Relaxed point defects in SrSbBiO6 (P312)

Each is one defect in a periodic cell, named by the atoms that it adds and removes. Nearby atoms may have rearranged, and its site needn't be the most stable one. Unless it was free, the lattice is the bulk crystal's, which may come from another functional.

One O vacancy (Bi8O47Sb8Sr8), relaxed in r2SCAN+rVV10:
71
Lattice="0 0 10.6394 5.4241 9.3949 0 -10.8483 0 0" pbc="T T T"
Sr 0.019 0.093 0.014
Sr -8.031 4.55 0.009
O 1.993 6.469 1.309
O -1.072 7.883 1.45
O 2.084 9.36 1.448
O -6.405 1.937 1.504
O -5.998 4.683 1.507
O -3.595 6.513 1.5
O -8.848 0.007 1.594
O -0.953 1.964 1.643
O -3.755 3.006 1.593
O 4.479 7.794 1.553
O 1.557 3.006 1.741
Bi -0.01 6.142 2.26
Sb 2.732 7.778 2.531
Sb -2.625 7.866 2.64
Bi -2.768 1.531 2.704
Bi -8.069 1.573 2.726
Sb -5.414 3.199 2.711
Bi -5.344 6.326 2.65
Sb 0.042 2.931 3.05
O 1.059 7.481 3.547
O -1.689 6.532 3.698
O 3.726 6.51 3.744
O -4.557 1.744 3.777
O -7.078 3.077 3.806
O -4.684 4.67 3.813
O -4.269 7.696 3.797
O 3.304 9.269 3.791
O -1.939 9.359 3.809
O 0.526 4.548 3.904
O -9.805 1.608 4.001
O -1.701 2.86 3.975
Sr 0.086 9.134 5.239
Sr 2.632 4.84 5.288
Sr -2.607 4.868 5.291
Sr -5.507 9.235 5.351
O -6.333 1.699 6.771
O -3.728 3.023 6.799
O -6.156 4.606 6.798
O 4.252 7.613 6.845
O 2.042 9.337 6.843
O -0.874 1.772 6.884
O 1.67 3.043 6.869
O -0.681 4.629 6.918
O -3.746 6.494 6.857
O 1.656 6.554 6.871
O -1.157 7.613 6.872
O -3.471 9.298 6.851
Bi -8.118 1.543 7.892
Bi -2.672 1.586 7.939
Sb -5.412 3.096 7.859
Sb 0.04 3.146 8.026
Bi -5.506 6.238 7.974
Sb -2.786 7.813 8.011
Sb 2.655 7.843 8.029
Bi -0.054 6.274 8.065
O -7.008 2.896 9.042
O -4.421 1.84 9.064
O 1.033 1.834 9.136
O -1.613 2.963 9.145
O -4.817 4.598 9.065
O 3.587 6.444 9.111
O -4.435 7.657 9.126
O 1.001 7.743 9.136
O -2.068 9.315 9.093
O 3.406 9.334 9.107
O 0.667 4.652 9.206
O -1.847 6.451 9.151
Sr -5.452 0.134 10.619
Sr -2.935 4.652 10.553
